Relaxed structures from a DFT study of interstitial O at the Σ5 (210)[001] symmetric tilt grain boundary in CsCl-type RuAl

They can include metastable forms and reference structures, such as a clean host or a free molecule. Learned potentials proposed many of the starting structures, and made any amorphous part.

A periodic cell (Al102ORu102), relaxed in r2SCAN with the first 36 atoms held:
205
Lattice="8.9491 0 0 0 13.3405 0 0 0 23.1187" pbc="T T T"
Al 1.492 8.792 0.239
Al 4.475 8.792 0.239
Al 7.458 8.792 0.239
Ru 0 10.866 0.193
Ru 2.983 10.866 0.193
Ru 5.966 10.866 0.193
Al 1.492 2.019 0.323
Al 4.475 2.019 0.323
Al 7.458 2.019 0.323
Ru 0 4.009 0.529
Ru 2.983 4.009 0.529
Ru 5.966 4.009 0.529
Al 1.492 5.805 1.626
Al 4.475 5.805 1.626
Al 7.458 5.805 1.626
Al 1.492 12.457 1.63
Al 4.475 12.457 1.63
Al 7.458 12.457 1.63
Ru 0 7.885 1.984
Ru 2.983 7.885 1.984
Ru 5.966 7.885 1.984
Al 1.492 3.628 21.249
Al 4.475 3.628 21.249
Al 7.458 3.628 21.249
Ru 0 8.159 21.508
Ru 2.983 8.159 21.508
Ru 5.966 8.159 21.508
Ru 0 1.497 21.608
Ru 2.983 1.497 21.608
Ru 5.966 1.497 21.608
Al 1.492 12.789 22.153
Al 4.475 12.789 22.153
Al 7.458 12.789 22.153
Ru 1.492 6.187 22.344
Ru 4.475 6.187 22.344
Ru 7.458 6.187 22.344
Ru 0.001 1.168 2.048
Ru 2.983 1.168 2.048
Ru 5.966 1.169 2.047
Al 1.492 3.223 2.707
Al 4.473 3.224 2.704
Al 7.459 3.224 2.704
Al 1.492 9.87 2.721
Al 4.475 9.87 2.723
Al 7.458 9.87 2.722
Ru 0 5.171 3.46
Ru 2.983 5.171 3.459
Ru 5.966 5.17 3.458
Ru 0 11.805 3.458
Ru 2.984 11.805 3.458
Ru 5.966 11.805 3.457
Al 1.492 7.211 4.044
Al 4.474 7.21 4.047
Al 7.458 7.21 4.047
Al 1.492 0.501 4.09
Al 4.476 0.5 4.087
Al 7.457 0.5 4.087
Ru 2.986 2.499 4.693
Ru 5.966 2.499 4.689
Ru 8.947 2.499 4.693
Ru 0.001 9.182 4.704
Ru 2.983 9.182 4.703
Ru 5.966 9.181 4.704
Al 1.492 4.465 5.44
Al 4.479 4.47 5.437
Al 7.454 4.47 5.437
Al 1.492 11.124 5.505
Al 4.476 11.123 5.507
Al 7.457 11.123 5.507
Ru 0.004 6.518 6.03
Ru 2.978 6.518 6.03
Ru 5.966 6.519 6.031
Ru 2.988 13.148 6.069
Ru 5.966 13.145 6.07
Ru 8.945 13.148 6.068
Al 1.492 1.839 6.673
Al 4.488 1.836 6.676
Al 7.445 1.837 6.676
Al 1.491 8.508 6.676
Al 4.475 8.508 6.671
Al 7.457 8.508 6.672
Ru 2.993 3.81 7.421
Ru 5.966 3.815 7.435
Ru 8.939 3.81 7.421
Ru 2.987 10.405 7.525
Ru 5.966 10.414 7.534
Ru 8.945 10.405 7.525
Al 4.464 5.843 7.931
Al 7.468 5.843 7.931
Al 1.492 5.831 7.951
Al 1.492 12.465 7.996
Al 4.482 12.497 8.031
Al 7.45 12.497 8.031
Ru 2.996 1.206 8.691
Ru 5.966 1.207 8.722
Ru 8.937 1.205 8.691
Ru 2.984 7.806 8.768
Ru 5.966 7.803 8.759
Ru 8.948 7.806 8.769
Al 1.491 3.154 9.405
Al 4.467 3.129 9.48
Al 7.465 3.13 9.48
Al 1.492 9.731 9.656
Al 4.49 9.723 9.659
Al 7.442 9.723 9.659
Ru 3.002 5.231 9.935
Ru 5.966 5.231 9.895
Ru 8.932 5.231 9.935
Ru 3.009 11.811 10.04
Ru 8.923 11.811 10.039
Ru 5.966 11.855 10.055
Al 1.492 0.351 10.362
Al 4.479 0.57 10.571
Al 7.454 0.57 10.571
Ru 1.492 7.232 10.759
Ru 4.483 7.222 10.758
Ru 7.447 7.222 10.759
O 1.492 1.282 11.818
Ru 5.965 2.508 11.781
Ru 0.009 2.689 11.811
Ru 2.972 2.691 11.81
Al 4.541 4.693 11.799
Al 7.392 4.693 11.799
Al 1.491 4.752 11.793
Al 1.491 11.319 11.9
Al 4.478 11.319 11.894
Al 7.454 11.319 11.894
Ru 2.985 9.317 12.107
Ru 5.966 9.318 12.106
Ru 8.946 9.318 12.106
Al 4.459 0.861 13.2
Al 7.472 0.861 13.2
Al 1.491 7.513 13.195
Al 4.475 7.52 13.193
Al 7.457 7.52 13.193
Al 1.491 0.636 13.409
Ru 2.999 5.455 13.579
Ru 5.966 5.463 13.628
Ru 8.933 5.454 13.579
Ru 5.965 12.158 13.629
Ru 3.01 12.087 13.672
Ru 8.921 12.087 13.672
Al 1.492 3.471 14.288
Al 4.465 3.459 14.261
Al 7.467 3.459 14.261
Al 1.491 10.079 14.298
Al 4.496 10.084 14.296
Al 7.436 10.084 14.296
Ru 5.965 1.534 15.023
Ru 5.966 8.148 15.042
Ru 2.984 8.152 15.037
Ru 8.947 8.152 15.037
Ru 2.99 1.529 15.051
Ru 8.941 1.53 15.051
Al 1.492 6.124 15.637
Al 4.463 6.129 15.656
Al 7.469 6.129 15.656
Al 1.491 12.799 15.74
Al 4.484 12.835 15.684
Al 7.448 12.834 15.684
Ru -0.001 4.146 16.288
Ru 2.984 4.145 16.288
Ru 5.966 4.151 16.28
Ru 2.99 10.82 16.297
Ru 5.965 10.833 16.287
Ru 8.943 10.82 16.297
Al 1.492 8.857 17.02
Al 4.477 8.857 17.024
Al 7.455 8.858 17.024
Al 1.491 2.215 17.104
Al 4.484 2.218 17.097
Al 7.448 2.217 17.097
Ru 0.004 6.816 17.631
Ru 2.98 6.816 17.632
Ru 5.967 6.818 17.631
Ru 2.99 0.195 17.662
Ru 5.966 0.194 17.656
Ru 8.942 0.195 17.662
Al 1.492 4.826 18.267
Al 4.477 4.828 18.265
Al 7.456 4.828 18.265
Al 1.492 11.508 18.28
Al 4.477 11.507 18.277
Al 7.455 11.507 18.277
Ru 0.002 9.53 19.011
Ru 2.982 9.53 19.011
Ru 5.966 9.53 19.008
Ru 2.985 2.933 19.121
Ru 5.966 2.933 19.122
Ru 8.947 2.933 19.121
Al 1.492 7.507 19.539
Al 4.475 7.508 19.536
Al 7.458 7.508 19.536
Al 1.492 0.851 19.608
Al 4.477 0.851 19.61
Al 7.455 0.852 19.61
Ru 0 12.166 20.294
Ru 2.984 12.166 20.294
Ru 5.966 12.166 20.295
Ru 0 5.546 20.368
Ru 2.983 5.546 20.368
Ru 5.966 5.546 20.368
Al 1.492 10.255 21.029
Al 4.476 10.254 21.026
Al 7.457 10.254 21.026

A periodic cell (Al102ORu102), relaxed in r2SCAN with the first 36 atoms held:
205
Lattice="8.9491 0 0 0 13.3405 0 0 0 23.1187" pbc="T T T"
Al 1.492 8.792 0.239
Al 4.475 8.792 0.239
Al 7.458 8.792 0.239
Ru 0 10.866 0.193
Ru 2.983 10.866 0.193
Ru 5.966 10.866 0.193
Al 1.492 2.019 0.323
Al 4.475 2.019 0.323
Al 7.458 2.019 0.323
Ru 0 4.009 0.529
Ru 2.983 4.009 0.529
Ru 5.966 4.009 0.529
Al 1.492 5.805 1.626
Al 4.475 5.805 1.626
Al 7.458 5.805 1.626
Al 1.492 12.457 1.63
Al 4.475 12.457 1.63
Al 7.458 12.457 1.63
Ru 0 7.885 1.984
Ru 2.983 7.885 1.984
Ru 5.966 7.885 1.984
Al 1.492 3.628 21.249
Al 4.475 3.628 21.249
Al 7.458 3.628 21.249
Ru 0 8.159 21.508
Ru 2.983 8.159 21.508
Ru 5.966 8.159 21.508
Ru 0 1.497 21.608
Ru 2.983 1.497 21.608
Ru 5.966 1.497 21.608
Al 1.492 12.789 22.153
Al 4.475 12.789 22.153
Al 7.458 12.789 22.153
Ru 1.492 6.187 22.344
Ru 4.475 6.187 22.344
Ru 7.458 6.187 22.344
Ru 0 1.164 2.047
Ru 2.983 1.166 2.046
Ru 5.967 1.166 2.046
Al 1.493 3.221 2.704
Al 4.475 3.22 2.708
Al 7.456 3.221 2.704
Al 1.491 9.862 2.73
Al 4.475 9.863 2.73
Al 7.458 9.862 2.731
Ru 0 5.166 3.462
Ru 2.983 5.167 3.46
Ru 5.967 5.168 3.46
Ru 0.001 11.797 3.459
Ru 2.983 11.796 3.458
Ru 5.967 11.797 3.457
Al 1.49 0.492 4.089
Al 4.475 0.496 4.081
Al 7.46 0.492 4.089
Al 1.492 7.2 4.054
Al 4.475 7.201 4.054
Al 7.458 7.201 4.054
Ru 0 2.497 4.687
Ru 2.982 2.49 4.692
Ru 5.969 2.49 4.692
Ru 0.001 9.169 4.713
Ru 2.984 9.168 4.713
Ru 5.966 9.168 4.713
Al 1.494 4.458 5.444
Al 4.475 4.462 5.434
Al 7.456 4.458 5.444
Al 1.493 11.107 5.51
Al 4.476 11.104 5.509
Al 7.457 11.107 5.51
Ru 0 6.5 6.046
Ru 2.983 6.504 6.045
Ru 5.966 6.504 6.045
Ru 0 13.134 6.071
Ru 2.993 13.132 6.063
Ru 5.957 13.132 6.063
Al 1.497 1.817 6.673
Al 4.475 1.825 6.672
Al 7.454 1.817 6.674
Al 1.494 8.49 6.685
Al 4.475 8.485 6.693
Al 7.455 8.49 6.686
Ru 0 3.78 7.425
Ru 2.994 3.801 7.424
Ru 5.955 3.801 7.424
Ru 0 10.387 7.538
Ru 2.991 10.386 7.537
Ru 5.959 10.387 7.537
Al 1.495 5.814 7.955
Al 4.475 5.832 7.964
Al 7.455 5.814 7.956
Al 1.533 12.465 8.008
Al 4.475 12.474 8.035
Al 7.416 12.464 8.008
Ru 0 1.111 8.646
Ru 2.989 1.181 8.7
Ru 5.961 1.18 8.7
Ru 0 7.786 8.776
Ru 2.974 7.792 8.803
Ru 5.974 7.791 8.804
Al 1.508 3.113 9.416
Al 7.442 3.114 9.416
Al 4.476 3.106 9.465
Al 1.477 9.719 9.678
Al 4.475 9.695 9.694
Al 7.472 9.719 9.678
Ru 0.001 5.183 9.935
Ru 2.984 5.198 9.945
Ru 5.966 5.199 9.947
Ru 0 11.83 9.96
Ru 2.986 11.817 10.052
Ru 5.964 11.817 10.053
Al 1.73 0.532 10.636
Al 7.22 0.532 10.636
Al 4.475 0.557 10.583
O 0 0.907 10.811
Ru 1.457 7.176 10.781
Ru 4.472 7.165 10.788
Ru 7.492 7.175 10.781
Ru 2.965 2.494 11.79
Ru 5.985 2.495 11.793
Al 1.498 4.612 11.804
Al 4.475 4.578 11.802
Al 7.452 4.612 11.805
Al 1.439 11.343 11.885
Al 4.474 11.326 11.891
Al 7.511 11.342 11.886
Ru 0 9.33 12.108
Ru 2.968 9.352 12.087
Ru 5.981 9.354 12.087
Ru 0 2.681 12.18
Al 4.474 0.898 13.202
Al 1.494 7.544 13.196
Al 7.455 7.544 13.196
Al 4.476 7.562 13.185
Al 1.494 0.883 13.27
Al 7.456 0.883 13.27
Ru 0.001 5.487 13.569
Ru 2.994 5.481 13.56
Ru 5.956 5.481 13.56
Ru 2.976 12.183 13.606
Ru 5.973 12.183 13.604
Ru 0 12.171 13.689
Al 1.478 3.482 14.271
Al 4.475 3.489 14.295
Al 7.472 3.481 14.27
Al 1.504 10.127 14.285
Al 4.475 10.137 14.28
Al 7.445 10.127 14.285
Ru 0.001 8.192 15.038
Ru 2.987 8.183 15.032
Ru 5.963 8.182 15.033
Ru 0 1.542 15.092
Ru 2.996 1.549 15.063
Ru 5.953 1.549 15.062
Al 1.488 6.148 15.621
Al 4.475 6.144 15.627
Al 7.463 6.148 15.62
Al 1.501 12.849 15.692
Al 4.475 12.842 15.659
Al 7.448 12.849 15.692
Ru 0 4.173 16.294
Ru 2.976 4.173 16.278
Ru 5.975 4.173 16.278
Ru 0 10.845 16.295
Ru 2.984 10.854 16.278
Ru 5.966 10.854 16.278
Al 1.498 8.881 17.019
Al 4.475 8.884 17.017
Al 7.453 8.881 17.019
Al 1.492 2.233 17.107
Al 4.476 2.243 17.106
Al 7.456 2.232 17.107
Ru 0.001 6.835 17.615
Ru 2.984 6.835 17.616
Ru 5.967 6.835 17.615
Ru 0 0.2 17.666
Ru 2.988 0.208 17.654
Ru 5.961 0.208 17.654
Al 1.493 4.847 18.265
Al 4.475 4.845 18.257
Al 7.458 4.846 18.266
Al 1.497 11.519 18.275
Al 4.475 11.52 18.269
Al 7.453 11.519 18.275
Ru 0 9.54 19.008
Ru 2.985 9.542 19.006
Ru 5.965 9.542 19.005
Ru 0.001 2.946 19.125
Ru 2.984 2.946 19.122
Ru 5.966 2.946 19.122
Al 1.493 7.517 19.529
Al 4.475 7.516 19.529
Al 7.457 7.517 19.529
Al 1.494 0.859 19.608
Al 4.475 0.86 19.609
Al 7.455 0.859 19.608
Ru 0 12.17 20.293
Ru 2.985 12.171 20.291
Ru 5.966 12.172 20.292
Ru 0 5.554 20.363
Ru 2.984 5.553 20.364
Ru 5.966 5.552 20.365
Al 1.492 10.256 21.027
Al 4.475 10.256 21.027
Al 7.458 10.256 21.027

A slab (Al102ORu102, net moment 1.7 μB), relaxed in r2SCAN with the first 36 atoms held:
205
Lattice="8.9491 0 0 0 13.3405 0 0 0 34.93" pbc="T T F"
Al 1.495 3.651 14.6
Al 4.478 3.651 14.6
Al 7.461 3.651 14.6
Ru 0.003 8.196 14.879
Ru 2.986 8.196 14.879
Ru 5.969 8.196 14.879
Ru 0.003 1.522 14.97
Ru 2.986 1.522 14.97
Ru 5.969 1.522 14.97
Al 1.495 12.817 15.51
Al 4.478 12.817 15.51
Al 7.461 12.817 15.51
Ru 1.495 6.225 15.707
Ru 4.478 6.225 15.707
Ru 7.461 6.225 15.707
Ru 0.003 10.901 16.637
Ru 2.986 10.901 16.637
Ru 5.969 10.901 16.637
Al 1.495 8.833 16.731
Al 4.478 8.833 16.731
Al 7.461 8.833 16.731
Al 1.495 2.046 16.805
Al 4.478 2.046 16.805
Al 7.461 2.046 16.805
Ru 0.003 4.036 16.999
Ru 2.986 4.036 16.999
Ru 5.969 4.036 16.999
Al 1.495 5.83 18.106
Al 4.478 5.83 18.106
Al 7.461 5.83 18.106
Al 1.495 12.474 18.094
Al 4.478 12.474 18.094
Al 7.461 12.474 18.094
Ru 0.003 7.904 18.471
Ru 2.986 7.904 18.471
Ru 5.969 7.904 18.471
O 0.003 7.179 5.393
Al 1.454 7.389 6.395
Al 7.501 7.389 6.395
Al 1.493 0.697 6.541
Al 4.478 0.698 6.541
Al 7.462 0.698 6.541
Al 4.478 7.331 6.478
Ru 2.964 5.468 7.014
Ru 5.991 5.468 7.014
Ru 0.002 12.145 7.021
Ru 2.989 12.146 7.024
Ru 5.966 12.147 7.024
Ru 0.003 5.451 7.06
Al 4.478 3.539 7.72
Al 1.48 10.206 7.719
Al 4.478 10.193 7.711
Al 7.476 10.206 7.72
Al 1.48 3.533 7.753
Al 7.476 3.533 7.754
Ru 2.958 8.226 8.219
Ru 5.998 8.226 8.219
Ru 0.003 1.556 8.336
Ru 2.984 1.572 8.323
Ru 5.971 1.572 8.324
Ru 0.003 8.205 8.364
Al 1.499 6.176 8.996
Al 4.477 6.191 8.98
Al 7.457 6.175 8.996
Al 1.496 12.856 9.026
Al 4.478 12.867 9.025
Al 7.46 12.856 9.026
Ru 0.003 4.182 9.706
Ru 2.99 4.189 9.697
Ru 5.965 4.19 9.697
Ru 0.003 10.865 9.686
Ru 2.988 10.87 9.673
Ru 5.967 10.87 9.674
Al 1.512 8.884 10.336
Al 4.478 8.867 10.286
Al 7.443 8.884 10.336
Al 1.496 2.233 10.424
Al 4.478 2.232 10.418
Al 7.459 2.234 10.424
Ru 0.004 0.225 11.003
Ru 2.985 0.226 11
Ru 5.97 0.226 11.001
Ru 0.003 6.861 10.983
Ru 2.99 6.862 10.967
Ru 5.966 6.862 10.967
Al 1.496 4.878 11.648
Al 4.478 4.877 11.647
Al 7.46 4.877 11.648
Al 1.498 11.547 11.644
Al 7.458 11.547 11.644
Al 4.478 11.552 11.64
Ru 0.003 9.557 12.338
Ru 2.997 9.559 12.332
Ru 5.959 9.559 12.333
Ru 0.004 2.964 12.474
Ru 2.986 2.963 12.468
Ru 5.97 2.964 12.468
Al 1.5 7.556 12.891
Al 4.478 7.552 12.889
Al 7.456 7.556 12.892
Al 1.496 0.892 12.958
Al 4.478 0.894 12.957
Al 7.46 0.893 12.958
Ru 0.003 12.206 13.645
Ru 2.987 12.207 13.645
Ru 5.969 12.207 13.645
Ru 0.003 5.592 13.729
Ru 2.987 5.593 13.727
Ru 5.97 5.593 13.727
Al 1.497 10.28 14.358
Al 4.478 10.283 14.364
Al 7.458 10.28 14.359
Ru 0.003 1.187 18.533
Ru 2.986 1.187 18.533
Ru 5.969 1.187 18.533
Al 1.495 3.24 19.197
Al 4.478 3.24 19.197
Al 7.461 3.24 19.197
Al 1.495 9.863 19.255
Al 4.479 9.864 19.253
Al 7.461 9.864 19.253
Ru 0.004 5.19 19.944
Ru 2.986 5.191 19.944
Ru 5.97 5.19 19.943
Ru 0.004 11.814 19.919
Ru 2.987 11.814 19.919
Ru 5.97 11.814 19.918
Al 1.495 0.504 20.577
Al 4.478 0.504 20.577
Al 7.461 0.504 20.577
Al 1.495 7.21 20.563
Al 4.478 7.21 20.562
Al 7.461 7.21 20.562
Ru 0.003 2.505 21.188
Ru 2.986 2.506 21.188
Ru 5.969 2.506 21.188
Ru 0.002 9.169 21.229
Ru 2.989 9.169 21.229
Ru 5.97 9.168 21.23
Al 1.495 4.488 21.914
Al 4.479 4.488 21.914
Al 7.46 4.487 21.914
Al 1.495 11.144 21.946
Al 4.479 11.144 21.946
Al 7.461 11.145 21.946
Ru 0.002 6.516 22.575
Ru 2.988 6.517 22.575
Ru 5.97 6.516 22.573
Ru 0.004 13.147 22.566
Ru 2.986 13.147 22.566
Ru 5.969 13.147 22.566
Al 1.495 1.827 23.182
Al 4.48 1.827 23.181
Al 7.459 1.827 23.181
Al 1.495 8.498 23.22
Al 4.483 8.495 23.232
Al 7.457 8.495 23.232
Ru 0.001 3.82 23.885
Ru 2.988 3.82 23.885
Ru 5.969 3.822 23.887
Ru 0.004 10.453 23.942
Ru 2.987 10.452 23.941
Ru 5.97 10.454 23.944
Al 1.495 5.827 24.502
Al 4.482 5.831 24.51
Al 7.457 5.831 24.51
Al 1.495 12.466 24.57
Al 4.479 12.463 24.568
Al 7.461 12.464 24.568
Ru 0.001 1.121 25.17
Ru 2.99 1.121 25.169
Ru 5.97 1.118 25.172
Ru 0.014 7.797 25.363
Ru 2.977 7.797 25.363
Ru 5.97 7.791 25.382
Al 1.495 3.061 25.827
Al 4.489 3.072 25.835
Al 7.452 3.072 25.835
Al 1.496 9.878 25.921
Al 4.478 9.862 25.924
Al 7.463 9.862 25.924
Ru 0.008 5.104 26.472
Ru 2.983 5.103 26.471
Ru 5.97 5.136 26.498
Ru 0.001 11.911 26.662
Ru 2.992 11.911 26.662
Ru 5.971 11.904 26.663
Al 1.496 0.567 27.178
Al 4.482 0.569 27.184
Al 7.459 0.569 27.184
Ru 1.496 7.078 27.326
Ru 4.419 7.084 27.335
Ru 7.521 7.084 27.335
Ru 0.005 2.545 27.848
Ru 2.987 2.545 27.848
Ru 5.97 2.547 27.858
Ru 0.022 9.133 27.889
Ru 2.971 9.134 27.89
Ru 5.971 9.09 27.878
Al 1.496 4.474 28.375
Al 4.473 4.477 28.381
Al 7.468 4.477 28.381
Al 4.485 11.038 28.426
Al 7.456 11.037 28.426
Al 1.496 11.072 28.432

A slab (Al102ORu102, net moment 2.1 μB), relaxed in r2SCAN with the first 36 atoms held:
205
Lattice="8.9491 0 0 0 13.3405 0 0 0 34.93" pbc="T T F"
Al 1.495 3.651 14.6
Al 4.478 3.651 14.6
Al 7.461 3.651 14.6
Ru 0.003 8.196 14.879
Ru 2.986 8.196 14.879
Ru 5.969 8.196 14.879
Ru 0.003 1.522 14.97
Ru 2.986 1.522 14.97
Ru 5.969 1.522 14.97
Al 1.495 12.817 15.51
Al 4.478 12.817 15.51
Al 7.461 12.817 15.51
Ru 1.495 6.225 15.707
Ru 4.478 6.225 15.707
Ru 7.461 6.225 15.707
Ru 0.003 10.901 16.637
Ru 2.986 10.901 16.637
Ru 5.969 10.901 16.637
Al 1.495 8.833 16.731
Al 4.478 8.833 16.731
Al 7.461 8.833 16.731
Al 1.495 2.046 16.805
Al 4.478 2.046 16.805
Al 7.461 2.046 16.805
Ru 0.003 4.036 16.999
Ru 2.986 4.036 16.999
Ru 5.969 4.036 16.999
Al 1.495 5.83 18.106
Al 4.478 5.83 18.106
Al 7.461 5.83 18.106
Al 1.495 12.474 18.094
Al 4.478 12.474 18.094
Al 7.461 12.474 18.094
Ru 0.003 7.904 18.471
Ru 2.986 7.904 18.471
Ru 5.969 7.904 18.471
Al 1.494 0.699 6.539
Al 4.478 0.699 6.539
Al 7.461 0.699 6.539
Al 1.495 7.336 6.501
Al 4.478 7.336 6.501
Al 7.461 7.336 6.501
Ru 0.003 5.449 7.019
Ru 2.986 5.449 7.019
Ru 5.969 5.449 7.019
Ru 0.003 12.149 7.021
Ru 2.986 12.149 7.021
Ru 5.969 12.149 7.021
Al 1.495 3.527 7.737
Al 4.478 3.527 7.737
Al 7.461 3.527 7.737
Al 1.495 10.204 7.707
Al 4.478 10.204 7.707
Al 7.461 10.204 7.707
Ru 0.003 1.567 8.327
Ru 2.986 1.567 8.327
Ru 5.969 1.567 8.327
Ru 0.003 8.225 8.272
Ru 2.986 8.225 8.272
Ru 5.969 8.225 8.272
Al 1.495 6.177 9.002
Al 4.478 6.177 9.002
Al 7.461 6.177 9.002
Al 1.495 12.86 9.025
Al 4.478 12.86 9.025
Al 7.461 12.86 9.025
Ru 0.003 4.186 9.703
Ru 2.986 4.186 9.703
Ru 5.969 4.186 9.703
Ru 0.003 10.868 9.675
Ru 2.986 10.868 9.675
Ru 5.969 10.868 9.675
Al 1.495 8.877 10.322
Al 4.478 8.877 10.322
Al 7.461 8.877 10.322
Al 1.495 2.233 10.421
Al 4.478 2.233 10.421
Al 7.461 2.233 10.421
Ru 0.004 0.225 11
Ru 2.986 0.225 11
Ru 5.97 0.225 11
Ru 0.004 6.862 10.974
Ru 2.987 6.862 10.974
Ru 5.97 6.862 10.974
Al 1.495 4.877 11.65
Al 4.478 4.878 11.65
Al 7.461 4.877 11.65
Al 1.495 11.549 11.641
Al 4.478 11.549 11.641
Al 7.461 11.549 11.641
Ru 0.004 9.56 12.336
Ru 2.986 9.56 12.336
Ru 5.97 9.56 12.336
Ru 0.004 2.963 12.469
Ru 2.987 2.963 12.469
Ru 5.97 2.963 12.469
Al 1.495 7.555 12.891
Al 4.478 7.555 12.891
Al 7.461 7.555 12.891
Al 1.495 0.892 12.957
Al 4.478 0.892 12.957
Al 7.461 0.892 12.957
Ru 0.003 12.207 13.645
Ru 2.986 12.207 13.645
Ru 5.969 12.207 13.645
Ru 0.004 5.592 13.73
Ru 2.987 5.592 13.73
Ru 5.97 5.592 13.73
Al 1.495 10.282 14.361
Al 4.478 10.282 14.361
Al 7.461 10.282 14.361
Ru 0.003 1.187 18.531
Ru 2.987 1.188 18.534
Ru 5.969 1.188 18.534
Al 1.495 3.24 19.198
Al 4.478 3.239 19.2
Al 7.461 3.24 19.198
Al 1.496 9.861 19.256
Al 4.478 9.863 19.253
Al 7.459 9.861 19.255
Ru 0.004 5.192 19.943
Ru 2.987 5.19 19.942
Ru 5.969 5.19 19.942
Ru 0.003 11.81 19.914
Ru 2.987 11.813 19.918
Ru 5.969 11.813 19.917
Al 1.496 0.505 20.573
Al 4.478 0.505 20.578
Al 7.46 0.505 20.574
Al 1.498 7.206 20.568
Al 4.478 7.206 20.565
Al 7.458 7.206 20.567
Ru 0.004 2.505 21.186
Ru 2.986 2.506 21.192
Ru 5.97 2.506 21.192
Ru 0.002 9.164 21.227
Ru 2.991 9.166 21.229
Ru 5.967 9.165 21.23
Al 1.499 4.49 21.91
Al 4.479 4.487 21.915
Al 7.457 4.49 21.909
Al 1.496 11.139 21.944
Al 4.479 11.145 21.944
Al 7.459 11.14 21.945
Ru 0.002 6.513 22.583
Ru 2.994 6.511 22.584
Ru 5.964 6.51 22.584
Ru 0.004 13.143 22.553
Ru 2.983 13.146 22.563
Ru 5.972 13.146 22.562
Al 1.494 1.822 23.181
Al 4.48 1.823 23.182
Al 7.461 1.821 23.18
Al 1.503 8.496 23.215
Al 4.481 8.491 23.238
Al 7.451 8.494 23.225
Ru 0.001 3.819 23.869
Ru 2.989 3.818 23.888
Ru 5.969 3.82 23.89
Ru 0.004 10.448 23.938
Ru 2.988 10.454 23.939
Ru 5.968 10.454 23.942
Al 1.509 5.822 24.507
Al 7.445 5.825 24.517
Al 4.481 5.815 24.551
Al 1.497 12.462 24.564
Al 4.479 12.464 24.565
Al 7.459 12.46 24.562
Ru 0.001 1.109 25.166
Ru 2.995 1.12 25.175
Ru 5.965 1.119 25.177
Ru 0.012 7.794 25.338
Ru 2.981 7.794 25.362
Ru 5.966 7.789 25.375
Al 1.49 3.054 25.811
Al 4.486 3.088 25.835
Al 7.461 3.064 25.818
Al 1.501 9.871 25.916
Al 4.478 9.858 25.925
Al 7.457 9.857 25.918
Ru 0.011 5.074 26.444
Ru 2.955 5.1 26.531
Ru 5.997 5.13 26.558
Ru 0.001 11.897 26.65
Ru 2.994 11.912 26.661
Ru 5.969 11.905 26.662
Al 1.486 0.572 27.157
Al 4.483 0.583 27.2
Al 7.47 0.576 27.163
Ru 1.428 7.081 27.314
Ru 4.43 7.079 27.338
Ru 7.573 7.085 27.317
Ru 0.007 2.541 27.806
Ru 2.969 2.584 27.84
Ru 5.988 2.59 27.846
Ru 0.021 9.146 27.894
Ru 2.963 9.115 27.885
Ru 5.982 9.076 27.876
Al 4.47 4.486 28.428
Al 4.485 11.019 28.419
Al 7.451 11.044 28.422
Al 1.502 11.076 28.427
Al 1.444 4.542 28.501
Al 7.525 4.541 28.505
O 0.011 4.106 29.472
